Relaxed structures: amorphous SiO2/HfO2 with an oxide layer of 50% In and 50% W

Each slab has the added oxide between SiO2 below and HfO2 above. Learned potentials melted, quenched and relaxed it. DFT then relaxed only its middle, for up to 12 steps.

A slab (Hf24In4O114Si24W4), relaxed in r2SCAN:
170
Lattice="10.5 0 0 0 10.5 0 0 0 30" pbc="T T F"
O 2.688 8.373 5.293
O 5.634 8.903 5.333
O 8.114 7.74 5.39
O 8.917 5.226 5.625
O 0.233 7.231 5.614
O 9.83 2.774 5.837
O 7.098 3.295 6.041
O 2.514 5.866 5.963
Si 4.132 8.754 5.995
O 1.936 1.716 6.113
Si 9.237 6.753 6.053
Si 1.753 7.309 6.14
Si 7.04 8.724 6.137
O 4.581 2.198 6.303
Si 8.638 3.799 6.338
O 4.945 4.82 6.283
O 7.721 10.191 6.356
O 3.812 10.216 6.603
O 10.269 0.332 6.709
Si 0.407 1.832 6.665
Si 5.612 3.394 6.707
Si 3.354 1.25 6.814
Si 3.883 5.871 6.858
O 4.424 7.41 6.883
Si 8.854 0.055 7.469
O 9.16 6.843 7.676
O 6.888 8.104 7.658
O 1.863 7.658 7.76
O 8.757 3.938 7.965
O 0.353 2.418 8.203
O 8.46 1.379 8.319
O 5.71 3.415 8.311
O 3.043 1.366 8.383
O 3.432 5.638 8.413
Si 8.254 7.881 8.53
O 9.001 9.326 8.513
Si 9.342 2.672 8.796
Si 2.546 6.866 9.038
O 3.56 7.94 9.668
Si 3.487 1.259 9.925
Si 5.595 3.306 9.889
O 1.497 6.308 10.141
O 8.117 7.464 10.065
O 4.436 10.429 10.169
O 6.676 2.189 10.313
O 4.182 2.668 10.327
O 9.218 2.805 10.398
O 5.948 4.703 10.642
Si 4.07 8.958 10.805
O 2.223 1.11 10.921
Si 7.925 2.369 11.293
Si 8.552 7.373 11.622
Si 1.022 6.232 11.71
O 5.166 8.217 11.719
O 10.147 7.141 11.823
O 2.784 9.205 11.783
O 8.089 0.882 11.921
O 0.56 4.699 12.122
Si 6.646 4.917 12.123
Si 2.234 0.143 12.232
O 7.714 6.131 12.2
O 7.524 3.538 12.351
O 8.094 8.745 12.429
O 0.673 10.404 12.626
O 2.223 6.596 12.702
In 4.224 6.816 12.892
Si 7.905 10.216 13.007
O 10.3 2.333 13.092
O 5.467 5.207 13.181
O 3.131 0.74 13.433
Si 0.51 3.772 13.429
Si 10.405 0.825 13.676
O 6.553 0.046 13.962
O 9.029 0.096 14.13
O 1.868 3.59 14.269
O 9.899 4.428 14.507
O 7.39 2.708 14.809
O 4.363 7.662 14.869
In 2.636 1.862 15.026
O 0.728 0.878 15.058
W 6.444 1.386 15.265
O 4.783 2.197 15.64
O 9.739 6.591 15.89
W 9.798 4.332 16.327
O 0.137 9.222 16.445
O 9.853 2.558 16.603
W 4.182 7.404 16.6
O 4.189 5.532 16.66
O 7.068 1.039 16.866
Hf 0.262 0.698 17.025
O 2.741 8.365 17.037
O 2.15 1.466 17.084
In 4.962 3.73 17.086
O 8.213 4.762 17.057
W 9.817 7.793 17.133
O 0.745 4.886 17.182
O 8.212 8.604 17.226
O 5.511 8.269 17.349
O 9.285 0.456 18.538
O 0.622 7.436 18.467
O 6.342 3.308 18.553
O 3.712 3.256 18.704
O 8.81 6.717 18.781
O 1.139 10.326 18.777
In 2.213 4.946 18.909
O 6.236 6.466 18.882
O 3.381 6.743 18.895
O 1.164 3.114 19.019
Hf 7.217 8.259 19.002
O 3.675 10.261 19.018
Hf 7.584 1.522 19.073
O 8.819 3.243 19.123
O 6.641 10.197 19.099
Hf 2.367 1.501 19.22
Hf 7.619 4.956 19.19
Hf 2.35 8.622 19.173
O 0.717 5.221 20.351
Hf 4.818 6.609 20.424
Hf 10.126 6.906 20.403
Hf 5.062 10.234 20.448
Hf 10.149 10.339 20.38
O 6.079 1.605 20.526
Hf 4.918 3.27 20.451
Hf 10.272 3.286 20.459
O 5.933 8.349 20.603
O 8.702 8.596 20.612
O 0.839 1.44 20.725
O 6.1 4.868 20.679
O 0.826 8.579 20.651
O 3.519 4.934 20.844
O 8.724 1.385 20.866
O 3.564 1.598 20.873
O 8.766 5.131 20.876
O 3.492 8.452 20.866
O 4.635 3.268 22.52
O 9.886 3.26 22.522
O 4.641 6.76 22.52
O 9.89 6.762 22.52
O 4.64 10.258 22.523
O 9.889 10.259 22.522
O 2.11 3.261 22.717
O 7.36 3.261 22.716
O 2.116 6.763 22.712
O 7.365 6.762 22.719
O 2.113 10.261 22.718
O 7.363 10.26 22.714
Hf 3.226 1.512 23.006
Hf 8.477 1.511 23.006
Hf 3.229 5.012 23.004
Hf 8.477 5.011 23.006
Hf 3.232 8.512 23.006
Hf 8.482 8.511 23.007
Hf 0.64 3.26 24.106
Hf 5.889 3.261 24.104
Hf 0.647 6.761 24.101
Hf 5.894 6.761 24.106
Hf 0.644 10.259 24.106
Hf 5.897 10.259 24.104
O 1.79 1.51 24.533
O 4.6 1.517 24.475
O 7.04 1.51 24.529
O 9.849 1.512 24.479
O 1.79 5.012 24.527
O 4.597 5.014 24.48
O 7.039 5.01 24.53
O 9.85 5.014 24.477
O 1.796 8.51 24.529
O 4.605 8.51 24.48
O 7.046 8.512 24.531
O 9.856 8.512 24.48

A slab (Hf24In4O114Si24W4), relaxed in r2SCAN:
170
Lattice="10.5 0 0 0 10.5 0 0 0 30" pbc="T T F"
O 8.064 9.692 5.245
O 6.904 7.275 5.486
O 8.141 2.042 5.686
O 1.143 9.414 5.75
O 1.685 6.778 5.756
O 9.667 7.594 5.76
O 4.306 6.373 5.882
Si 8.178 8.204 5.95
O 1.596 1.596 6.063
O 2.412 4.269 6.124
Si 8.206 0.493 6.239
Si 0.683 7.931 6.284
O 10.346 3.455 6.438
Si 2.838 5.842 6.409
Si 5.647 7.048 6.538
Si 0.858 0.258 6.631
Si 1.409 3.101 6.697
O 9.749 0.4 6.754
Si 8.802 3.103 6.763
O 8.108 4.556 6.937
O 6.993 0.261 7.334
O 5.395 8.51 7.267
O 7.948 8.412 7.57
O 6.148 6.028 7.686
O 0.767 7.976 7.914
O 2.857 6.079 8.003
Si 6.639 9.309 8.003
O 8.52 2.298 8.159
O 1.36 10.481 8.154
O 1.627 2.932 8.284
Si 7.375 5.182 8.255
Si 0.899 9.18 9.005
O 6.852 3.969 9.188
O 8.305 6.001 9.315
Si 3.466 5.704 9.475
Si 7.929 2.845 9.613
O 6.567 9.444 9.579
O 3.458 4.084 9.678
Si 2.221 3.04 9.772
O 4.967 6.173 9.878
O 10.05 8.986 9.878
O 2.057 9.379 10.16
O 2.609 1.562 10.32
O 7.191 1.736 10.523
O 8.915 3.752 10.551
O 2.555 6.457 10.599
Si 8.455 5.325 10.825
O 1.207 3.669 10.875
Si 1.88 0.287 10.995
O 0.243 0.497 11.216
Si 6.82 9.207 11.152
Si 5.683 6.284 11.339
Si 9.961 9.543 11.414
O 6.947 5.303 11.536
O 6.241 7.776 11.509
O 9.447 6.18 11.725
O 8.367 9.354 11.699
O 6.042 10.384 11.927
Si 6.512 1.428 11.971
Si 2.91 6.5 12.192
O 5.146 2.249 12.332
O 4.46 6.009 12.406
Si 1.276 3.899 12.471
O 2.468 10.469 12.461
O 0.344 8.79 12.584
O 1.828 5.442 12.835
O 2.728 7.902 12.922
O 2.353 2.841 13.069
O 7.516 1.755 13.164
O 10.425 3.871 13.295
Si 1.815 9.203 13.29
In 10.117 5.856 13.619
W 3.968 2.321 13.785
O 9.261 10.468 14.055
O 6.207 8.322 14.231
Si 8.374 1.258 14.45
In 8.114 8.832 14.49
O 3.792 0.885 14.732
O 4.508 3.546 14.834
O 1.797 9.527 14.834
O 9.159 6.996 14.942
O 9.07 2.56 15.052
O 3.176 6.441 15.372
In 5.068 7.211 15.425
O 7.338 0.575 15.576
O 0.894 5.001 15.81
O 1.326 1.808 16.038
Hf 10.445 3.19 16.286
O 6.52 6.141 16.395
Hf 2.212 0.171 16.494
O 8.173 8.787 16.705
W 1.971 6.24 16.766
Hf 8.312 6.481 16.805
O 1.402 7.87 16.865
O 9.302 1.093 17.145
O 9.115 4.591 17.129
O 4.381 8.45 17.158
O 3.786 0.865 17.33
W 7.765 0.033 17.358
O 3.391 5.892 17.873
O 6.452 1.048 17.956
O 1.343 0.017 18.501
O 0.547 3.044 18.479
O 0.86 5.83 18.462
O 6.522 9.188 18.601
O 3.327 3.224 18.766
O 8.537 6.503 18.777
Hf 4.578 1.588 18.947
O 5.83 3.342 18.899
W 4.791 8.382 18.88
Hf 10.179 1.239 19.047
O 5.624 6.68 19.039
Hf 9.686 4.699 19.167
Hf 4.499 4.859 19.228
O 8.628 10.436 19.172
O 8.785 2.722 19.529
O 4.247 10.075 19.56
O 3.155 8.015 19.738
Hf 1.991 3.169 20.308
In 1.646 6.593 20.33
Hf 7.285 6.67 20.441
Hf 2.205 10.011 20.35
O 3.118 1.464 20.524
Hf 7.091 3.212 20.456
Hf 7.207 9.813 20.511
O 3.05 4.939 20.58
O 8.3 4.909 20.658
O 0.596 1.3 20.817
O 6.175 1.327 20.751
O 0.483 4.681 20.813
O 8.339 8.291 20.842
O 5.807 4.895 20.901
O 5.769 8.353 20.875
O 0.882 8.501 20.85
O 1.787 3.107 22.524
O 7.042 3.104 22.532
O 1.791 6.603 22.524
O 7.042 6.597 22.529
O 1.787 10.101 22.523
O 7.036 10.107 22.531
O 4.512 3.103 22.717
O 9.763 3.108 22.728
O 4.515 6.603 22.725
O 9.763 6.607 22.721
O 4.511 10.106 22.726
O 9.757 10.104 22.715
Hf 0.372 1.354 23.004
Hf 5.627 1.356 23.015
Hf 0.378 4.858 23.009
Hf 5.629 4.853 23.012
Hf 0.376 8.357 23.006
Hf 5.625 8.355 23.012
Hf 3.039 3.103 24.108
Hf 8.29 3.105 24.119
Hf 3.039 6.603 24.112
Hf 8.292 6.604 24.114
Hf 3.036 10.103 24.11
Hf 8.29 10.103 24.112
O 9.435 1.349 24.532
O 1.74 1.354 24.477
O 4.181 1.358 24.536
O 6.993 1.358 24.491
O 4.183 4.849 24.531
O 1.741 4.859 24.486
O 6.993 4.853 24.49
O 9.437 4.859 24.537
O 1.744 8.356 24.481
O 4.185 8.353 24.536
O 6.996 8.353 24.482
O 9.438 8.356 24.534

A slab (Hf24In4O114Si24W4), relaxed in r2SCAN:
170
Lattice="10.5 0 0 0 10.5 0 0 0 30" pbc="T T F"
O 3.106 8.949 5.204
O 0.48 10.253 5.233
O 5.95 8.423 5.356
O 4.925 0.256 5.685
O 8.492 9.428 5.792
O 8.967 1.576 5.934
Si 4.584 9.181 5.882
Si 1.683 9.349 5.927
O 7.892 6.78 6.031
Si 9.61 0.079 6.112
Si 7.364 8.308 6.2
O 0.907 7.991 6.321
O 6.48 2.259 6.448
O 8.209 4.13 6.624
O 10.202 5.732 6.743
Si 5.309 1.259 6.889
Si 8.014 2.541 6.856
Si 8.597 5.654 6.974
O 2.145 10.183 7.239
O 3.987 2.076 7.258
Si 0.682 6.831 7.399
O 4.511 8.769 7.476
O 10.131 0.107 7.669
O 2.105 6.207 7.771
O 7.072 8.589 7.783
Si 1.116 0.447 8.233
O 5.833 0.377 8.152
O 1.533 2.036 8.217
O 8.243 2.182 8.428
Si 5.747 9.278 8.422
Si 3.064 2.583 8.456
O 3.358 4.165 8.523
O 8.265 6.064 8.524
O 0.012 7.313 8.804
Si 2.675 5.5 9.091
O 3.943 6.377 9.684
Si 9.195 6.777 9.66
O 1.03 10.431 9.743
O 3.622 1.859 9.807
O 5.598 8.487 9.781
Si 8.135 1.896 10.014
O 3.01 8.825 10.061
O 1.627 5.524 10.308
Si 4.239 7.795 10.355
O 8.659 8.119 10.423
O 8.344 0.325 10.482
O 6.657 2.442 10.477
O 9.219 2.86 10.738
O 9.326 5.581 10.763
Si 1.96 9.762 10.853
Si 3.935 1.159 11.214
O 5.032 10.491 11.241
Si 8.398 9.419 11.349
Si 9.53 4.195 11.614
O 2.584 0.474 11.752
Si 6.148 2.889 11.945
O 4.62 7.899 11.927
O 1.206 8.855 11.894
Si 1.422 5.512 11.955
O 0.569 4.143 12.083
O 4.591 2.268 12.199
O 7.006 9.289 12.208
O 5.731 4.368 12.308
Si 5.379 9.294 12.322
O 2.843 5.492 12.668
O 0.519 6.693 12.661
O 9.39 9.49 12.666
O 7.11 2.117 13.015
O 8.666 4.174 12.984
Hf 3.944 4.021 13.384
W 0.512 8.395 13.576
O 2.49 2.777 13.734
O 4.914 9.64 13.794
Si 8.237 2.959 13.984
In 8.121 0.121 14.162
O 9.335 1.775 14.202
O 1.009 9.989 14.332
O 1.99 7.645 14.539
O 9.725 7.839 14.757
In 2.033 1.257 14.872
O 4.784 3.976 15.103
O 7.418 8.895 15.06
O 7.477 3.397 15.305
O 6.54 0.754 15.423
O 4.614 7.494 15.682
Hf 5.354 9.606 15.734
O 4.109 0.961 15.834
Si 8.449 7.898 15.857
Hf 5.737 2.555 16.103
O 7.77 6.49 16.126
W 2.724 7.656 16.248
O 1.69 1.733 16.893
O 2.789 6.054 16.868
O 3.522 9.346 16.896
In 5.922 6.428 16.992
O 1.241 8.23 17.143
O 9.109 8.593 17.162
O 9.604 3.505 17.334
O 6.248 8.618 17.43
O 6.472 4.377 17.518
O 7.256 1.932 17.619
O 4.325 2.752 17.61
Hf 3.325 0.787 17.772
W 7.97 3.475 18.086
In 0.899 3.098 18.252
Hf 10.46 8.96 18.585
O 5.193 0.301 18.764
O 4.898 5.892 18.839
O 8.573 5.444 18.9
O 1.587 10.263 18.851
O 8.839 10.424 19.032
Hf 4.034 4.018 19.143
O 1.977 4.637 19.075
Hf 6.895 9.48 19.065
O 2.969 2.017 19.546
O 0.272 7.35 19.677
O 8.174 2.987 19.817
O 0.212 2.15 19.995
O 8.335 7.963 19.954
O 5.33 3.084 20.27
O 5.837 8.428 20.282
W 8.681 6.274 20.444
O 3.026 7.564 20.397
Hf 8.933 1.196 20.541
Hf 1.68 6.136 20.49
Hf 1.665 0.787 20.576
Hf 5.069 1.203 20.582
Hf 4.817 6.842 20.627
O 6.953 0.374 20.889
O 7.056 5.679 21.028
O 3.506 5.095 21.077
O 10.255 5.335 21.101
O 10.415 10.35 21.126
O 3.475 0.046 21.156
O 1.674 1.196 22.72
O 5.175 1.196 22.723
O 8.676 1.197 22.723
O 1.677 6.448 22.729
O 5.176 6.444 22.726
O 8.679 6.448 22.726
O 1.679 3.92 22.918
O 5.178 3.917 22.92
O 8.679 3.92 22.923
O 1.679 9.169 22.921
O 5.179 9.167 22.918
O 8.677 9.169 22.92
Hf 3.429 5.034 23.209
Hf 6.928 5.032 23.208
Hf 10.428 5.035 23.211
Hf 3.429 10.281 23.203
Hf 6.929 10.283 23.206
Hf 10.427 10.283 23.204
Hf 1.678 2.445 24.306
Hf 5.177 2.445 24.309
Hf 8.678 2.445 24.309
Hf 1.677 7.698 24.314
Hf 5.178 7.696 24.31
Hf 8.677 7.697 24.311
O 3.428 1.15 24.674
O 6.929 1.149 24.68
O 10.428 1.15 24.676
O 3.428 3.591 24.734
O 6.927 3.591 24.735
O 10.431 3.591 24.733
O 3.429 6.4 24.682
O 6.928 6.401 24.679
O 10.427 6.402 24.684
O 3.429 8.842 24.734
O 6.926 8.842 24.734
O 10.427 8.844 24.733

A slab (Hf24In4O114Si24W4), relaxed in r2SCAN:
170
Lattice="10.5 0 0 0 10.5 0 0 0 30" pbc="T T F"
O 5.563 3.87 5.315
O 8.309 4.967 5.329
O 2.836 3.386 5.549
O 0.028 6.51 5.588
O 0.514 9.245 5.704
O 0.252 3.848 5.812
O 1.137 1.319 6.007
Si 7.028 4.199 6.017
Si 9.777 5.136 6.051
O 6.629 0.207 6.209
O 9.182 0.542 6.228
O 7.637 2.713 6.225
Si 4.324 3.213 6.191
O 4.456 1.588 6.32
Si 1.472 2.885 6.285
Si 0.607 7.782 6.419
O 4.326 9.26 6.368
Si 0.201 0.11 6.54
Si 7.81 1.194 6.725
O 2.194 7.564 6.737
Si 5.103 0.162 6.761
O 6.644 5.121 7.312
Si 3.623 8.075 7.307
O 4.559 6.758 7.521
O 4.365 4.037 7.614
O 9.522 5.233 7.638
O 10.154 7.907 7.742
O 1.792 2.909 7.877
Si 5.218 5.362 8.08
O 0.399 10.289 8.161
O 7.838 1.337 8.326
O 5.194 0.178 8.369
O 3.38 8.829 8.733
Si 10.381 8.952 8.974
Si 8.813 5.462 9.067
O 7.713 6.652 9.29
O 8.226 3.961 9.363
O 6.018 8.544 9.405
O 8.782 9.118 9.37
Si 4.738 9.529 9.393
Si 7.978 2.363 9.539
Si 2.189 2.76 9.464
O 5.227 5.309 9.697
Si 7.529 8.186 9.855
O 3.589 2.049 9.955
O 9.98 5.99 10.052
O 1.119 1.811 10.237
O 2.146 4.205 10.201
O 0.638 8.37 10.27
O 6.621 2.105 10.366
O 9.118 1.753 10.469
O 4.414 10.199 10.815
Si 0.151 7.03 11.093
Si 10.43 2.22 11.245
Si 3.917 1.164 11.287
Si 5.354 5.269 11.321
O 7.527 8.43 11.446
O 10.463 3.819 11.499
Si 1.392 4.601 11.601
O 1.41 6.219 11.659
O 6.531 4.219 11.79
Si 6.505 2.621 11.88
O 5.612 6.695 11.966
O 4.075 4.629 12.094
O 5.118 1.856 12.294
O 9.684 7.337 12.348
O 2.876 1.042 12.5
O 10.346 1.493 12.674
Si 8.428 8.284 12.764
O 7.684 2.138 12.903
O 9.18 9.744 13.011
O 1.891 4.142 13.079
Si 3.384 4.527 13.575
W 8.848 0.912 13.719
In 5.775 6.73 13.976
O 7.55 7.879 14.037
Hf 3.945 1.226 14.193
O 4.846 10.058 14.332
O 3.6 5.906 14.406
O 3.931 3.308 14.488
O 6.261 4.683 14.544
O 7.568 0.192 14.731
O 9.79 1.408 15.206
O 2.456 0.605 15.524
O 5.638 1.905 15.597
In 6.096 9.389 15.772
W 5.802 3.662 15.915
O 5.384 7.417 15.88
O 2.44 8.265 15.979
In 3.61 6.487 16.464
In 9.219 0.248 16.763
W 2.425 9.84 16.776
O 7.255 3.884 16.942
O 4.454 4.415 16.908
O 7.598 9.61 17.163
O 0.567 9.8 17.174
O 4.218 9.806 17.212
O 0.823 4.812 17.439
O 3.143 6.063 18.486
O 2.373 0.473 18.695
O 9.494 3.028 18.656
O 9.322 0.384 18.849
O 2.364 8.53 18.802
O 5.792 3.04 18.865
O 5.951 5.539 18.92
O 5.856 8.301 18.933
O 2.235 3.395 18.982
W 0.423 4.206 18.985
O 9.289 5.455 18.993
O 9.356 8.351 18.971
O 5.896 0.301 19.058
Hf 7.54 4.249 19.054
Hf 4.178 4.294 19.106
Hf 7.543 9.451 19.247
Hf 0.552 9.446 19.291
Hf 4.24 9.539 19.292
Hf 2.481 6.928 20.262
Hf 2.334 1.744 20.351
Hf 5.837 1.719 20.414
Hf 9.34 1.675 20.413
Hf 5.883 6.866 20.416
Hf 9.327 6.896 20.402
O 7.657 2.803 20.508
O 0.834 5.419 20.459
O 0.541 2.778 20.599
O 4.058 2.792 20.599
O 0.678 7.924 20.646
O 4.107 8.04 20.7
O 7.608 7.986 20.709
O 0.614 0.247 20.827
O 4.082 5.479 20.82
O 4.035 0.301 20.858
O 7.7 0.252 20.875
O 7.597 5.475 20.86
O 2.365 1.377 22.499
O 5.87 1.374 22.498
O 9.368 1.378 22.499
O 2.374 6.627 22.512
O 5.873 6.626 22.512
O 9.376 6.631 22.518
O 2.369 4.1 22.704
O 5.872 4.099 22.701
O 9.371 4.104 22.707
O 2.374 9.347 22.696
O 5.872 9.345 22.697
O 9.373 9.35 22.705
Hf 0.622 5.218 23
Hf 4.121 5.215 22.993
Hf 7.621 5.218 22.998
Hf 0.623 10.465 22.981
Hf 4.122 10.463 22.979
Hf 7.621 10.463 22.983
Hf 2.368 2.625 24.087
Hf 5.87 2.625 24.086
Hf 9.369 2.625 24.088
Hf 2.375 7.881 24.094
Hf 5.872 7.879 24.095
Hf 9.375 7.882 24.101
O 0.617 1.33 24.456
O 4.12 1.332 24.45
O 7.618 1.331 24.455
O 0.619 3.772 24.521
O 4.119 3.773 24.516
O 7.618 3.772 24.52
O 0.63 6.584 24.476
O 4.125 6.584 24.467
O 7.623 6.584 24.473
O 0.626 9.028 24.515
O 4.123 9.029 24.515
O 7.621 9.027 24.516

A slab (Hf24In4O114Si24W4), relaxed in r2SCAN:
170
Lattice="10.5 0 0 0 10.5 0 0 0 30" pbc="T T F"
O 8.124 0.929 5.337
O 9.106 3.44 5.537
O 7.974 6.078 5.481
O 5.513 0.102 5.65
O 0.269 1.223 5.609
O 7.489 8.835 5.554
Si 9.298 1.867 5.975
Si 7.098 10.354 5.998
O 2.879 0.58 6.149
O 4.642 2.486 6.242
Si 7.268 7.373 6.234
Si 8.251 4.642 6.259
O 5.643 7.14 6.274
O 1.047 9.253 6.413
Si 1.318 0.357 6.529
Si 4.408 0.924 6.533
O 6.774 4.021 6.459
O 4.247 4.987 6.496
O 2.831 7.26 6.593
Si 5.257 3.793 6.928
Si 4.265 6.544 6.916
Si 1.547 7.996 7.32
O 7.22 0.104 7.61
O 9.171 1.807 7.595
O 9.016 5.047 7.648
O 0.276 7.023 7.602
O 8.074 7.434 7.668
O 4.71 0.629 8.123
O 1.049 0.831 8.066
Si 9.333 6.546 8.222
O 5.75 8.758 8.427
O 5.366 3.629 8.54
O 4.401 6.579 8.538
Si 10.263 1.562 8.747
O 2.059 8.61 8.727
Si 6.03 10.327 8.664
O 0.195 3.09 9.088
O 2.837 3.448 9.1
Si 5.034 7.723 9.466
Si 4.316 3.577 9.769
O 9.648 6.484 9.817
Si 1.465 3.435 10
O 10.066 0.772 10.144
O 6.504 0.162 10.174
Si 2.299 8.656 10.305
O 6.219 7.161 10.386
O 3.897 8.377 10.443
O 1.203 4.896 10.614
O 4.461 4.91 10.696
O 4.469 2.343 10.842
Si 0.368 6.25 10.895
O 1.897 10.1 10.907
O 1.397 7.49 10.955
O 1.522 2.245 11.132
Si 0.818 0.766 11.241
Si 6.728 10.426 11.785
Si 6.438 7.5 11.957
In 8.61 3.542 12.159
O 7.976 7.25 12.232
O 6.006 9.04 12.193
O 8.265 10.396 12.235
Si 4.656 5.138 12.286
Si 4.868 2.26 12.417
O 10.214 6.077 12.368
O 6.054 1.187 12.559
O 0.198 0.556 12.702
O 5.56 6.387 12.736
O 5.332 3.76 12.852
O 3.201 5.467 12.925
Si 9.272 7.142 13.18
O 9.982 8.587 13.19
Si 9.482 10.136 13.315
O 3.718 1.831 13.519
O 9.425 3.098 14.118
O 3.167 7.861 14.396
O 8.879 6.557 14.62
W 2.942 6.069 14.698
O 6.799 8.262 14.736
O 9.072 10.493 14.803
O 1.216 5.999 14.938
O 3.7 4.473 15.303
W 3.798 1.56 15.395
O 1.429 9.835 15.711
O 4.148 10.358 15.71
O 6.24 5.727 15.79
W 9.364 3.11 15.892
W 7.383 7.115 15.861
O 5.172 2.367 16.15
O 7.859 2.187 16.312
O 0.63 3.824 16.327
Hf 2.848 8.733 16.275
O 2.449 1.992 16.385
O 3.687 6.671 16.437
O 8.77 4.71 16.451
In 10.115 10.179 16.53
In 0.034 5.985 16.731
O 10.3 1.746 16.921
O 9.066 7.561 16.927
Hf 4.718 4.939 17.051
O 1.334 7.626 17.281
O 6.718 7.867 17.407
Hf 6.518 1.833 17.808
O 6.266 3.893 17.959
O 3.036 4.291 18.065
Hf 1.245 2.821 18.159
O 7.444 0.082 18.279
O 3.265 9.182 18.348
O 0.279 4.804 18.492
O 10.02 9.547 18.528
O 1.528 0.732 18.674
O 4.913 0.932 18.762
Hf 8.32 8.124 18.849
O 5.06 5.911 18.895
In 4.75 7.937 19.241
Hf 1.417 8.2 19.182
O 8.03 6.129 19.32
O 10.28 2.28 19.558
Hf 3.214 0.588 19.823
O 6.957 2.214 19.751
O 2.798 2.541 19.783
Hf 6.706 4.535 19.805
O 2.781 6.918 19.82
O 10.215 7.345 19.811
O 6.608 8.539 19.813
Hf 3.181 4.879 20.006
Hf 10.289 0.42 20.087
Hf 6.59 0.119 20.181
Hf 9.967 5.379 20.202
O 1.459 9.735 20.657
O 4.719 9.807 20.728
O 8.521 9.915 20.662
O 4.937 4.213 20.759
O 8.464 4.187 20.785
O 1.338 4.59 20.773
O 3.159 0.43 22.362
O 6.659 0.43 22.364
O 10.159 0.423 22.365
O 3.159 5.681 22.366
O 6.658 5.682 22.369
O 10.163 5.673 22.369
O 10.161 3.147 22.559
O 3.16 3.155 22.562
O 6.663 3.156 22.557
O 3.16 8.403 22.564
O 6.659 8.404 22.562
O 10.159 8.397 22.55
Hf 4.911 4.272 22.847
Hf 1.408 9.517 22.843
Hf 4.909 9.52 22.849
Hf 8.41 9.519 22.844
Hf 1.41 4.268 22.852
Hf 8.413 4.27 22.851
Hf 3.159 1.682 23.948
Hf 6.66 1.686 23.946
Hf 10.16 6.934 23.948
Hf 10.159 1.679 23.95
Hf 3.159 6.932 23.953
Hf 6.659 6.935 23.953
O 1.408 0.387 24.315
O 4.907 0.392 24.318
O 8.408 0.389 24.317
O 1.412 5.639 24.323
O 4.908 5.641 24.321
O 8.41 5.641 24.322
O 1.407 2.829 24.38
O 4.912 2.832 24.372
O 8.41 2.831 24.377
O 1.404 8.082 24.374
O 4.91 8.083 24.381
O 8.413 8.084 24.373
